Relaxed structures from a DFT study of these cases:
- the reaction SiMe3(NHSiMe3) → C6H18NSi2* + H* (by C-H scission, with the H going to the surface's N; SiMe3(NHSiMe3) = hexamethyldisilazane) on bare TiN(100)
- the reaction SiMe3(NHSiMe3) → SiMe3* + NHSiMe3* (SiMe3(NHSiMe3) = hexamethyldisilazane) on bare TiN(100)
- hexamethyldisilazane adsorbed on bare TiN(100)
- the reaction SiMe3(NHSiMe3) → hmds* + H* (by N-H scission, with the H going to the surface's N; SiMe3(NHSiMe3) = hexamethyldisilazane) on bare TiN(100)

They can include metastable forms and reference structures, such as a clean host or a free molecule. Learned potentials proposed many of the starting structures, and made any amorphous part.

A slab (C6H19N53Si2Ti52), relaxed in r2SCAN+rVV10 with the first 52 atoms held:
132
Lattice="10.77 0 0 0 10.77 0 0 0 30" pbc="T T F"
N 0 0 6
Ti 2.071 0.414 6
N 4.142 0.828 6
Ti 6.214 1.243 6
N 8.285 1.657 6
Ti 10.356 2.071 6
N 1.657 2.485 6
Ti 3.728 2.9 6
N 5.799 3.314 6
Ti 7.87 3.728 6
N 9.942 4.142 6
Ti 1.243 4.557 6
N 3.314 4.971 6
Ti 5.385 5.385 6
N 7.456 5.799 6
Ti 9.527 6.214 6
N 0.828 6.628 6
Ti 2.9 7.042 6
N 4.971 7.456 6
Ti 7.042 7.87 6
N 9.113 8.285 6
Ti 0.414 8.699 6
N 2.485 9.113 6
Ti 4.557 9.527 6
N 6.628 9.942 6
Ti 8.699 10.356 6
Ti 0 0 8.112
N 2.071 0.414 8.112
Ti 4.142 0.828 8.112
N 6.214 1.243 8.112
Ti 8.285 1.657 8.112
N 10.356 2.071 8.112
Ti 1.657 2.485 8.112
N 3.728 2.9 8.112
Ti 5.799 3.314 8.112
N 7.87 3.728 8.112
Ti 9.942 4.142 8.112
N 1.243 4.557 8.112
Ti 3.314 4.971 8.112
N 5.385 5.385 8.112
Ti 7.456 5.799 8.112
N 9.527 6.214 8.112
Ti 0.828 6.628 8.112
N 2.9 7.042 8.112
Ti 4.971 7.456 8.112
N 7.042 7.87 8.112
Ti 9.113 8.285 8.112
N 0.414 8.699 8.112
Ti 2.485 9.113 8.112
N 4.557 9.527 8.112
Ti 6.628 9.942 8.112
N 8.699 10.356 8.112
Ti 2.074 0.413 10.22
N 4.143 0.828 10.239
Ti 6.216 1.232 10.235
N 8.284 1.656 10.237
Ti 10.355 2.07 10.223
N 1.656 2.487 10.24
Ti 3.729 2.9 10.224
N 5.8 3.313 10.241
Ti 7.869 3.729 10.223
N 9.941 4.144 10.238
Ti 1.242 4.568 10.231
N 3.315 4.971 10.239
Ti 5.384 5.387 10.223
N 7.457 5.802 10.244
Ti 9.532 6.223 10.24
N 0.827 6.629 10.237
Ti 2.888 7.042 10.232
N 4.971 7.456 10.242
Ti 7.052 7.88 10.239
Ti 0.406 8.688 10.245
N 2.485 9.113 10.243
Ti 4.567 9.528 10.23
N 6.629 9.94 10.235
Ti 8.692 10.347 10.241
N 0 10.767 10.24
N 9.113 8.285 10.254
Ti 0.007 0.01 12.228
Ti 4.138 0.832 12.234
Ti 8.285 1.662 12.23
Ti 1.658 2.486 12.233
Ti 5.8 3.315 12.235
Ti 9.936 4.136 12.228
Ti 3.318 4.967 12.234
Ti 7.453 5.795 12.238
Ti 4.966 7.451 12.233
Ti 2.492 9.118 12.234
Ti 0.833 6.624 12.26
Ti 9.113 8.285 12.284
Ti 6.621 9.94 12.263
N 2.073 0.419 12.391
N 6.211 1.251 12.387
N 10.358 2.072 12.386
N 3.728 2.901 12.391
N 7.871 3.727 12.392
N 1.245 4.547 12.379
N 5.384 5.382 12.392
N 9.524 6.207 12.386
N 2.906 7.042 12.388
N 7.038 7.86 12.384
N 0.419 8.709 12.409
N 4.55 9.527 12.386
N 8.703 10.364 12.386
H 0.449 5.755 14.442
H 6.658 8.961 14.512
H 6.624 10.767 14.471
H 9.57 1.019 14.726
H 1.271 7.335 14.666
H 10.253 9.04 14.711
H 8.379 5.686 14.942
C 6.763 9.878 15.103
C 0.729 6.526 15.17
N 9.515 8.673 15.309
C 9.249 0.812 15.752
H 1.443 6.051 15.846
H 5.937 9.891 15.819
Si 8.444 9.906 15.941
H 8.551 1.605 16.039
C 8.569 5.964 15.983
Si 9.99 7.174 16.075
H 10.131 0.901 16.393
H 7.648 6.39 16.391
H 8.785 5.047 16.538
C 8.1 9.638 17.761
C 10.501 7.352 17.871
H 0.452 8.162 18.005
H 7.643 8.668 17.969
H 7.386 10.402 18.083
H 0.22 6.425 18.185
H 8.993 9.734 18.38
H 9.667 7.528 18.55

A slab (C6H19N53Si2Ti52), relaxed in r2SCAN+rVV10 with the first 52 atoms held:
132
Lattice="10.77 0 0 0 10.77 0 0 0 30" pbc="T T F"
N 0 0 6
Ti 2.071 0.414 6
N 4.142 0.828 6
Ti 6.214 1.243 6
N 8.285 1.657 6
Ti 10.356 2.071 6
N 1.657 2.485 6
Ti 3.728 2.9 6
N 5.799 3.314 6
Ti 7.87 3.728 6
N 9.942 4.142 6
Ti 1.243 4.557 6
N 3.314 4.971 6
Ti 5.385 5.385 6
N 7.456 5.799 6
Ti 9.527 6.214 6
N 0.828 6.628 6
Ti 2.9 7.042 6
N 4.971 7.456 6
Ti 7.042 7.87 6
N 9.113 8.285 6
Ti 0.414 8.699 6
N 2.485 9.113 6
Ti 4.557 9.527 6
N 6.628 9.942 6
Ti 8.699 10.356 6
Ti 0 0 8.112
N 2.071 0.414 8.112
Ti 4.142 0.828 8.112
N 6.214 1.243 8.112
Ti 8.285 1.657 8.112
N 10.356 2.071 8.112
Ti 1.657 2.485 8.112
N 3.728 2.9 8.112
Ti 5.799 3.314 8.112
N 7.87 3.728 8.112
Ti 9.942 4.142 8.112
N 1.243 4.557 8.112
Ti 3.314 4.971 8.112
N 5.385 5.385 8.112
Ti 7.456 5.799 8.112
N 9.527 6.214 8.112
Ti 0.828 6.628 8.112
N 2.9 7.042 8.112
Ti 4.971 7.456 8.112
N 7.042 7.87 8.112
Ti 9.113 8.285 8.112
N 0.414 8.699 8.112
Ti 2.485 9.113 8.112
N 4.557 9.527 8.112
Ti 6.628 9.942 8.112
N 8.699 10.356 8.112
Ti 2.063 0.411 10.228
N 4.141 0.827 10.24
Ti 6.217 1.243 10.222
N 8.285 1.656 10.241
Ti 10.356 2.056 10.232
N 1.656 2.485 10.237
Ti 3.728 2.9 10.222
N 5.801 3.314 10.237
Ti 7.871 3.741 10.228
N 9.942 4.143 10.242
Ti 1.239 4.556 10.22
N 3.315 4.971 10.24
Ti 5.396 5.388 10.233
N 7.458 5.802 10.233
Ti 9.515 6.229 10.249
N 0.823 6.629 10.248
Ti 2.897 7.041 10.222
N 4.974 7.457 10.236
Ti 7.057 7.864 10.244
Ti 0.399 8.704 10.245
N 2.483 9.111 10.238
Ti 4.56 9.527 10.22
N 6.632 9.94 10.241
Ti 8.71 10.342 10.242
N -0.001 10.767 10.232
N 9.112 8.286 10.263
Ti 4.142 0.827 12.233
Ti 8.277 1.66 12.23
Ti 1.663 2.488 12.23
Ti 5.795 3.306 12.23
Ti 9.95 4.136 12.232
Ti 3.313 4.97 12.233
Ti 0.833 6.625 12.239
Ti 4.968 7.462 12.226
Ti 2.495 9.107 12.226
Ti 6.619 9.945 12.235
Ti 0.009 0.004 12.256
Ti 7.457 5.789 12.257
Ti 9.097 8.301 12.32
N 2.082 0.417 12.376
N 6.211 1.244 12.395
N 10.357 2.079 12.385
N 3.728 2.899 12.391
N 7.871 3.719 12.38
N 1.247 4.554 12.391
N 5.375 5.38 12.381
N 9.537 6.208 12.406
N 2.901 7.041 12.394
N 7.029 7.872 12.387
N 0.424 8.695 12.392
N 4.554 9.528 12.384
N 8.69 10.367 12.39
H 10.283 0.57 14.438
H 6.549 5.736 14.405
H 8.328 5.484 14.525
H 0.849 10.123 14.474
H 9.757 7.545 14.885
H 6.342 9.447 14.939
C 7.425 5.79 15.065
H 5.31 8.031 15.087
N 9.067 8.254 15.138
C 0.122 10.68 15.071
C 6.125 8.58 15.568
H 0.695 0.574 15.725
H 7.256 5.03 15.831
Si 7.629 7.486 15.823
H 7.882 0.338 15.96
Si 9.803 9.556 16.077
H 5.74 8.96 16.517
C 8.451 10.643 16.771
H 0.914 8.237 17
H 8.924 0.678 17.34
C 0.116 8.848 17.432
H 7.745 10.145 17.434
C 7.79 7.164 17.669
H 8.613 6.477 17.879
H 6.869 6.681 18.01
H 0.596 9.653 17.994
H 10.338 8.224 18.138
H 7.933 8.058 18.277

A slab (C6H19N53Si2Ti52), relaxed in r2SCAN+rVV10 with the first 52 atoms held:
132
Lattice="10.77 0 0 0 10.77 0 0 0 30" pbc="T T F"
N 0 0 6
Ti 2.071 0.414 6
N 4.142 0.828 6
Ti 6.214 1.243 6
N 8.285 1.657 6
Ti 10.356 2.071 6
N 1.657 2.485 6
Ti 3.728 2.9 6
N 5.799 3.314 6
Ti 7.87 3.728 6
N 9.942 4.142 6
Ti 1.243 4.557 6
N 3.314 4.971 6
Ti 5.385 5.385 6
N 7.456 5.799 6
Ti 9.527 6.214 6
N 0.828 6.628 6
Ti 2.9 7.042 6
N 4.971 7.456 6
Ti 7.042 7.87 6
N 9.113 8.285 6
Ti 0.414 8.699 6
N 2.485 9.113 6
Ti 4.557 9.527 6
N 6.628 9.942 6
Ti 8.699 10.356 6
Ti 0 0 8.112
N 2.071 0.414 8.112
Ti 4.142 0.828 8.112
N 6.214 1.243 8.112
Ti 8.285 1.657 8.112
N 10.356 2.071 8.112
Ti 1.657 2.485 8.112
N 3.728 2.9 8.112
Ti 5.799 3.314 8.112
N 7.87 3.728 8.112
Ti 9.942 4.142 8.112
N 1.243 4.557 8.112
Ti 3.314 4.971 8.112
N 5.385 5.385 8.112
Ti 7.456 5.799 8.112
N 9.527 6.214 8.112
Ti 0.828 6.628 8.112
N 2.9 7.042 8.112
Ti 4.971 7.456 8.112
N 7.042 7.87 8.112
Ti 9.113 8.285 8.112
N 0.414 8.699 8.112
Ti 2.485 9.113 8.112
N 4.557 9.527 8.112
Ti 6.628 9.942 8.112
N 8.699 10.356 8.112
Ti 2.066 0.402 10.249
N 4.14 0.826 10.239
Ti 6.214 1.24 10.221
N 8.286 1.657 10.238
Ti 10.36 2.066 10.231
N 1.658 2.484 10.244
Ti 3.726 2.899 10.222
N 5.798 3.315 10.24
Ti 7.871 3.729 10.223
N 9.943 4.142 10.241
Ti 1.241 4.562 10.228
N 3.311 4.973 10.24
Ti 5.38 5.393 10.228
N 7.456 5.799 10.239
Ti 9.531 6.216 10.225
N 0.83 6.631 10.242
Ti 2.901 7.053 10.249
N 4.967 7.456 10.234
Ti 7.03 7.868 10.229
N 9.114 8.285 10.236
Ti 0.429 8.704 10.241
Ti 4.545 9.517 10.238
N 6.628 9.94 10.236
Ti 8.71 10.357 10.226
N 0.003 10.769 10.236
N 2.486 9.113 10.257
Ti 4.148 0.838 12.228
Ti 8.282 1.661 12.231
Ti 1.657 2.49 12.237
Ti 5.8 3.316 12.233
Ti 9.942 4.141 12.236
Ti 3.313 4.963 12.232
Ti 7.458 5.793 12.231
Ti 9.107 8.279 12.22
Ti 6.63 9.947 12.223
Ti 10.761 -0.001 12.253
Ti 0.823 6.627 12.25
Ti 4.977 7.45 12.259
Ti 2.493 9.115 12.302
N 2.076 0.424 12.412
N 6.215 1.246 12.384
N 10.352 2.075 12.392
N 3.73 2.902 12.393
N 7.87 3.728 12.391
N 1.242 4.553 12.395
N 5.388 5.378 12.385
N 9.523 6.212 12.389
N 2.897 7.034 12.389
N 7.05 7.872 12.382
N 0.408 8.698 12.382
N 4.566 9.534 12.381
N 8.691 10.355 12.376
H 4.176 7.037 14.537
H 5.79 7.833 14.457
H 5.375 0.179 14.647
H 0.398 0.336 14.576
H 9.785 9.977 14.599
H 1.459 6.878 14.715
H 10.476 7.167 14.795
H 2.598 10.403 14.772
C 4.942 7.58 15.107
N 2.615 9.471 15.182
C 10.623 10.366 15.182
C 0.647 7.268 15.344
C 5.271 10.62 15.685
Si 1.033 9.049 15.817
H 5.333 6.882 15.851
Si 4.188 9.112 15.882
H 10.195 0.167 16.01
H 6.279 10.416 16.057
H 0.581 6.617 16.22
H 4.875 0.692 16.261
C 4.108 8.738 17.716
C 0.874 9.14 17.684
H 3.585 7.805 17.934
H 10.587 8.987 17.928
H 5.138 8.614 18.065
H 1.157 10.12 18.073
H 1.441 8.381 18.221
H 3.65 9.534 18.304

A slab (C6H19N53Si2Ti52), relaxed in r2SCAN+rVV10 with the first 52 atoms held:
132
Lattice="10.77 0 0 0 10.77 0 0 0 30" pbc="T T F"
N 0 0 6
Ti 2.071 0.414 6
N 4.142 0.828 6
Ti 6.214 1.243 6
N 8.285 1.657 6
Ti 10.356 2.071 6
N 1.657 2.485 6
Ti 3.728 2.9 6
N 5.799 3.314 6
Ti 7.87 3.728 6
N 9.942 4.142 6
Ti 1.243 4.557 6
N 3.314 4.971 6
Ti 5.385 5.385 6
N 7.456 5.799 6
Ti 9.527 6.214 6
N 0.828 6.628 6
Ti 2.9 7.042 6
N 4.971 7.456 6
Ti 7.042 7.87 6
N 9.113 8.285 6
Ti 0.414 8.699 6
N 2.485 9.113 6
Ti 4.557 9.527 6
N 6.628 9.942 6
Ti 8.699 10.356 6
Ti 0 0 8.112
N 2.071 0.414 8.112
Ti 4.142 0.828 8.112
N 6.214 1.243 8.112
Ti 8.285 1.657 8.112
N 10.356 2.071 8.112
Ti 1.657 2.485 8.112
N 3.728 2.9 8.112
Ti 5.799 3.314 8.112
N 7.87 3.728 8.112
Ti 9.942 4.142 8.112
N 1.243 4.557 8.112
Ti 3.314 4.971 8.112
N 5.385 5.385 8.112
Ti 7.456 5.799 8.112
N 9.527 6.214 8.112
Ti 0.828 6.628 8.112
N 2.9 7.042 8.112
Ti 4.971 7.456 8.112
N 7.042 7.87 8.112
Ti 9.113 8.285 8.112
N 0.414 8.699 8.112
Ti 2.485 9.113 8.112
N 4.557 9.527 8.112
Ti 6.628 9.942 8.112
N 8.699 10.356 8.112
Ti 2.063 0.411 10.23
N 4.142 0.827 10.24
Ti 6.217 1.244 10.221
N 8.286 1.656 10.241
Ti 10.357 2.059 10.231
N 1.657 2.485 10.239
Ti 3.728 2.9 10.224
N 5.8 3.314 10.238
Ti 7.871 3.739 10.228
N 9.942 4.143 10.242
Ti 1.239 4.555 10.221
N 3.315 4.971 10.241
Ti 5.396 5.388 10.233
N 7.458 5.801 10.233
Ti 9.517 6.225 10.246
N 0.825 6.629 10.248
Ti 2.899 7.041 10.221
N 4.973 7.457 10.237
Ti 7.052 7.864 10.241
Ti 0.403 8.705 10.244
N 2.484 9.111 10.239
Ti 4.558 9.527 10.222
N 6.631 9.941 10.242
Ti 8.709 10.345 10.238
N 0 10.768 10.234
N 9.113 8.285 10.258
Ti 4.143 0.827 12.234
Ti 8.279 1.661 12.229
Ti 1.662 2.487 12.232
Ti 5.796 3.307 12.231
Ti 9.95 4.136 12.233
Ti 3.313 4.97 12.234
Ti 0.834 6.626 12.24
Ti 4.968 7.46 12.229
Ti 2.495 9.108 12.228
Ti 6.623 9.947 12.235
Ti 0.006 0.003 12.26
Ti 7.458 5.791 12.257
Ti 9.098 8.297 12.296
N 2.081 0.415 12.379
N 6.212 1.245 12.392
N 10.356 2.079 12.385
N 3.729 2.898 12.391
N 7.871 3.72 12.38
N 1.247 4.555 12.392
N 5.376 5.381 12.382
N 9.536 6.21 12.405
N 2.902 7.04 12.39
N 7.033 7.873 12.384
N 0.422 8.693 12.394
N 4.556 9.527 12.39
N 8.69 10.364 12.384
H 6.595 5.773 14.439
H 10.114 0.456 14.476
H 0.769 10.112 14.465
H 8.364 5.467 14.559
H 5.972 8.722 14.796
H 9.727 7.542 14.904
C 7.462 5.746 15.114
C 0.052 10.654 15.09
N 9.066 8.215 15.293
H 0.62 0.612 15.675
H 7.262 4.929 15.812
C 6.131 8.41 15.833
Si 7.681 7.383 15.992
H 5.264 7.809 16.128
Si 9.884 9.481 16.194
H 7.921 0.204 16.382
H 6.136 9.304 16.457
H 1.058 8.098 16.816
C 8.618 10.522 17.092
C 0.352 8.722 17.373
H 9.142 0.568 17.597
C 7.946 6.965 17.804
H 8.037 9.99 17.845
H 8.795 6.286 17.923
H 0.934 9.489 17.89
H 10.648 8.091 18.127
H 7.06 6.447 18.184
H 8.119 7.83 18.444

A slab (C6H19N53Si2Ti52), relaxed in r2SCAN+rVV10 with the first 52 atoms held:
132
Lattice="10.77 0 0 0 10.77 0 0 0 30" pbc="T T F"
N 0 0 6
Ti 2.071 0.414 6
N 4.142 0.828 6
Ti 6.214 1.243 6
N 8.285 1.657 6
Ti 10.356 2.071 6
N 1.657 2.485 6
Ti 3.728 2.9 6
N 5.799 3.314 6
Ti 7.87 3.728 6
N 9.942 4.142 6
Ti 1.243 4.557 6
N 3.314 4.971 6
Ti 5.385 5.385 6
N 7.456 5.799 6
Ti 9.527 6.214 6
N 0.828 6.628 6
Ti 2.9 7.042 6
N 4.971 7.456 6
Ti 7.042 7.87 6
N 9.113 8.285 6
Ti 0.414 8.699 6
N 2.485 9.113 6
Ti 4.557 9.527 6
N 6.628 9.942 6
Ti 8.699 10.356 6
Ti 0 0 8.112
N 2.071 0.414 8.112
Ti 4.142 0.828 8.112
N 6.214 1.243 8.112
Ti 8.285 1.657 8.112
N 10.356 2.071 8.112
Ti 1.657 2.485 8.112
N 3.728 2.9 8.112
Ti 5.799 3.314 8.112
N 7.87 3.728 8.112
Ti 9.942 4.142 8.112
N 1.243 4.557 8.112
Ti 3.314 4.971 8.112
N 5.385 5.385 8.112
Ti 7.456 5.799 8.112
N 9.527 6.214 8.112
Ti 0.828 6.628 8.112
N 2.9 7.042 8.112
Ti 4.971 7.456 8.112
N 7.042 7.87 8.112
Ti 9.113 8.285 8.112
N 0.414 8.699 8.112
Ti 2.485 9.113 8.112
N 4.557 9.527 8.112
Ti 6.628 9.942 8.112
N 8.699 10.356 8.112
Ti 2.073 0.415 10.223
N 4.145 0.827 10.242
Ti 6.222 1.232 10.239
N 8.284 1.655 10.237
Ti 10.348 2.068 10.232
N 1.656 2.485 10.241
Ti 3.73 2.9 10.222
N 5.799 3.314 10.239
Ti 7.871 3.717 10.23
N 9.942 4.141 10.239
Ti 1.244 4.556 10.224
N 3.314 4.971 10.24
Ti 5.384 5.398 10.233
N 7.455 5.799 10.238
Ti 9.524 6.212 10.222
N 0.83 6.628 10.24
Ti 2.909 7.045 10.23
N 4.971 7.459 10.235
Ti 7.032 7.88 10.24
N 9.111 8.286 10.239
Ti 0.414 8.699 10.221
N 2.487 9.114 10.24
Ti 4.567 9.521 10.241
Ti 8.689 10.362 10.247
N 10.769 10.769 10.242
N 6.628 9.942 10.254
Ti 4.138 0.83 12.237
Ti 1.657 2.485 12.235
Ti 5.791 3.317 12.227
Ti 9.947 4.145 12.233
Ti 3.309 4.968 12.234
Ti 7.46 5.796 12.229
Ti 0.831 6.628 12.233
Ti 9.123 8.278 12.228
Ti 2.479 9.114 12.232
Ti 0.007 10.768 12.234
Ti 8.287 1.664 12.26
Ti 4.966 7.454 12.262
Ti 6.628 9.941 12.286
N 2.07 0.414 12.393
N 6.208 1.248 12.385
N 10.362 2.074 12.387
N 3.726 2.901 12.391
N 7.87 3.737 12.379
N 1.243 4.556 12.391
N 5.386 5.377 12.386
N 9.531 6.213 12.386
N 2.893 7.04 12.385
N 7.049 7.865 12.387
N 0.416 8.697 12.391
N 4.549 9.535 12.383
N 8.708 10.349 12.408
H 7.608 2.387 14.459
H 5.286 6.694 14.472
H 4.61 8.37 14.506
H 8.916 1.173 14.638
H 8.396 6.912 14.73
H 7.964 9.705 14.721
H 4.934 1.355 14.847
C 5.066 7.569 15.101
C 8.131 1.731 15.164
N 7.124 9.759 15.294
C 8.022 6.982 15.757
H 4.31 7.237 15.818
C 5.17 1.112 15.888
H 8.647 2.394 15.863
Si 6.622 8.207 15.937
Si 6.95 0.563 16.038
H 7.691 5.98 16.05
H 4.484 0.324 16.212
H 8.869 7.249 16.395
H 4.962 1.999 16.491
C 6.196 8.328 17.756
C 7.426 0.628 17.851
H 8.404 0.172 18.029
H 5.376 9.024 17.952
H 7.497 1.679 18.147
H 5.862 7.34 18.086
H 7.045 8.618 18.375
H 6.706 0.15 18.515

A slab (C6H19N53Si2Ti52), relaxed in r2SCAN+rVV10 with the first 52 atoms held:
132
Lattice="10.77 0 0 0 10.77 0 0 0 30" pbc="T T F"
N 0 0 6
Ti 2.071 0.414 6
N 4.142 0.828 6
Ti 6.214 1.243 6
N 8.285 1.657 6
Ti 10.356 2.071 6
N 1.657 2.485 6
Ti 3.728 2.9 6
N 5.799 3.314 6
Ti 7.87 3.728 6
N 9.942 4.142 6
Ti 1.243 4.557 6
N 3.314 4.971 6
Ti 5.385 5.385 6
N 7.456 5.799 6
Ti 9.527 6.214 6
N 0.828 6.628 6
Ti 2.9 7.042 6
N 4.971 7.456 6
Ti 7.042 7.87 6
N 9.113 8.285 6
Ti 0.414 8.699 6
N 2.485 9.113 6
Ti 4.557 9.527 6
N 6.628 9.942 6
Ti 8.699 10.356 6
Ti 0 0 8.112
N 2.071 0.414 8.112
Ti 4.142 0.828 8.112
N 6.214 1.243 8.112
Ti 8.285 1.657 8.112
N 10.356 2.071 8.112
Ti 1.657 2.485 8.112
N 3.728 2.9 8.112
Ti 5.799 3.314 8.112
N 7.87 3.728 8.112
Ti 9.942 4.142 8.112
N 1.243 4.557 8.112
Ti 3.314 4.971 8.112
N 5.385 5.385 8.112
Ti 7.456 5.799 8.112
N 9.527 6.214 8.112
Ti 0.828 6.628 8.112
N 2.9 7.042 8.112
Ti 4.971 7.456 8.112
N 7.042 7.87 8.112
Ti 9.113 8.285 8.112
N 0.414 8.699 8.112
Ti 2.485 9.113 8.112
N 4.557 9.527 8.112
Ti 6.628 9.942 8.112
N 8.699 10.356 8.112
N 0.001 0 10.234
Ti 2.089 0.414 10.241
Ti 6.198 1.234 10.241
N 8.283 1.656 10.233
Ti 10.364 2.072 10.222
N 1.661 2.484 10.236
N 5.797 3.311 10.237
Ti 7.868 3.726 10.22
N 9.943 4.143 10.237
Ti 1.248 4.555 10.227
N 3.316 4.969 10.245
Ti 5.383 5.381 10.226
N 7.455 5.801 10.239
Ti 9.527 6.215 10.223
N 0.83 6.628 10.24
Ti 2.899 7.05 10.23
N 4.969 7.459 10.242
Ti 7.036 7.878 10.228
N 9.113 8.286 10.239
Ti 0.421 8.702 10.227
N 2.488 9.115 10.239
N 6.623 9.942 10.237
Ti 8.687 10.353 10.228
N 4.143 0.828 10.258
Ti 3.729 2.886 10.251
Ti 4.555 9.541 10.253
Ti 8.288 1.663 12.218
Ti 1.644 2.485 12.241
Ti 5.811 3.32 12.235
Ti 9.94 4.146 12.229
Ti 3.313 4.975 12.239
Ti 7.457 5.802 12.232
Ti 0.828 6.624 12.235
Ti 4.972 7.448 12.234
Ti 9.114 8.28 12.232
Ti 10.763 10.769 12.218
Ti 4.144 0.831 12.313
Ti 2.48 9.109 12.256
Ti 6.635 9.938 12.258
N 2.061 0.415 12.382
N 6.223 1.249 12.384
N 10.349 2.072 12.373
N 3.728 2.909 12.416
N 7.876 3.732 12.374
N 1.239 4.558 12.395
N 5.388 5.386 12.397
N 9.527 6.213 12.391
N 2.899 7.036 12.395
N 7.045 7.865 12.389
N 0.407 8.697 12.385
N 4.556 9.519 12.39
N 8.706 10.359 12.383
H 7.463 10.443 14.513
H 3.242 9.212 14.608
H 1.464 9.402 14.597
H 5.86 9.633 14.551
H 3.987 2.089 14.711
H 1.684 2.598 14.694
H 0.44 1.342 14.761
H 6.06 3.304 14.785
H 7.611 2.482 14.902
N 4.131 1.152 15.087
C 6.584 10.223 15.13
C 2.371 9.531 15.198
C 1.287 1.77 15.301
C 6.65 2.617 15.403
Si 2.627 0.535 15.763
Si 5.748 1.009 15.768
H 6.932 9.578 15.941
H 2.291 8.838 16.039
H 0.888 2.243 16.203
H 6.847 3.152 16.337
C 2.573 0.472 17.637
C 5.786 0.839 17.635
H 1.545 0.211 17.911
H 6.839 0.892 17.931
H 5.402 10.654 17.995
H 2.798 1.435 18.099
H 3.223 10.488 18.079
H 5.258 1.64 18.154

A slab (C6H19N53Si2Ti52), relaxed in r2SCAN+rVV10 with the first 52 atoms held:
132
Lattice="10.77 0 0 0 10.77 0 0 0 30" pbc="T T F"
N 0 0 6
Ti 2.071 0.414 6
N 4.142 0.828 6
Ti 6.214 1.243 6
N 8.285 1.657 6
Ti 10.356 2.071 6
N 1.657 2.485 6
Ti 3.728 2.9 6
N 5.799 3.314 6
Ti 7.87 3.728 6
N 9.942 4.142 6
Ti 1.243 4.557 6
N 3.314 4.971 6
Ti 5.385 5.385 6
N 7.456 5.799 6
Ti 9.527 6.214 6
N 0.828 6.628 6
Ti 2.9 7.042 6
N 4.971 7.456 6
Ti 7.042 7.87 6
N 9.113 8.285 6
Ti 0.414 8.699 6
N 2.485 9.113 6
Ti 4.557 9.527 6
N 6.628 9.942 6
Ti 8.699 10.356 6
Ti 0 0 8.112
N 2.071 0.414 8.112
Ti 4.142 0.828 8.112
N 6.214 1.243 8.112
Ti 8.285 1.657 8.112
N 10.356 2.071 8.112
Ti 1.657 2.485 8.112
N 3.728 2.9 8.112
Ti 5.799 3.314 8.112
N 7.87 3.728 8.112
Ti 9.942 4.142 8.112
N 1.243 4.557 8.112
Ti 3.314 4.971 8.112
N 5.385 5.385 8.112
Ti 7.456 5.799 8.112
N 9.527 6.214 8.112
Ti 0.828 6.628 8.112
N 2.9 7.042 8.112
Ti 4.971 7.456 8.112
N 7.042 7.87 8.112
Ti 9.113 8.285 8.112
N 0.414 8.699 8.112
Ti 2.485 9.113 8.112
N 4.557 9.527 8.112
Ti 6.628 9.942 8.112
N 8.699 10.356 8.112
Ti 2.063 0.399 10.228
N 4.141 0.827 10.234
Ti 6.217 1.236 10.214
N 8.286 1.652 10.228
Ti 10.359 2.051 10.224
N 1.659 2.487 10.231
Ti 3.732 2.899 10.212
N 5.801 3.314 10.23
Ti 7.866 3.742 10.213
N 9.94 4.146 10.228
Ti 1.241 4.573 10.222
N 3.318 4.973 10.233
Ti 5.395 5.391 10.219
N 7.459 5.804 10.237
Ti 9.52 6.256 10.247
N 0.823 6.632 10.237
Ti 2.885 7.045 10.235
N 4.975 7.458 10.239
Ti 7.066 7.875 10.245
Ti 0.392 8.693 10.248
N 2.482 9.109 10.244
Ti 4.563 9.526 10.235
N 6.631 9.939 10.239
Ti 8.71 10.317 10.247
N 0 10.761 10.237
N 9.112 8.286 10.297
Ti 10.761 0.109 12.247
Ti 4.14 0.846 12.227
Ti 8.268 1.669 12.209
Ti 1.672 2.507 12.221
Ti 5.796 3.313 12.221
Ti 9.936 4.114 12.209
Ti 3.338 4.967 12.226
Ti 0.851 6.523 12.249
Ti 4.985 7.444 12.23
Ti 2.577 9.125 12.234
Ti 7.454 5.764 12.261
Ti 6.599 9.967 12.266
N 2.078 0.424 12.386
N 6.208 1.26 12.358
N 10.353 2.089 12.37
N 3.734 2.901 12.381
N 7.868 3.715 12.357
N 1.254 4.538 12.369
N 5.382 5.374 12.382
N 9.532 6.204 12.367
N 2.909 7.036 12.39
N 7.024 7.863 12.398
N 4.557 9.535 12.402
N 8.698 10.367 12.367
Ti 8.983 8.265 12.493
N 0.468 8.711 12.51
H 0.206 8.662 13.511
H 6.912 0.448 14.535
H 7.211 6.182 14.531
H 0.991 6.733 14.52
H 6.534 9.461 14.532
H 0.161 10.764 14.533
H 8.248 4.716 14.562
H 9.705 1.273 14.711
H 0.368 5.072 14.69
N 9.215 8.309 14.673
C 7.983 5.632 15.095
C 0.36 6.069 15.135
C 7.025 10.28 15.083
C 10.089 0.351 15.15
Si 9.417 6.812 15.487
Si 8.804 9.762 15.489
H 7.477 5.318 16.013
H 6.431 10.388 15.996
H 10.571 0.633 16.092
H 0.92 5.993 16.073
C 9.417 6.778 17.371
C 8.773 9.787 17.373
H 8.535 0.054 17.635
H 9.61 5.731 17.632
H 8.468 7.053 17.829
H 10.208 7.374 17.829
H 8.002 9.16 17.819
H 9.727 9.548 17.843
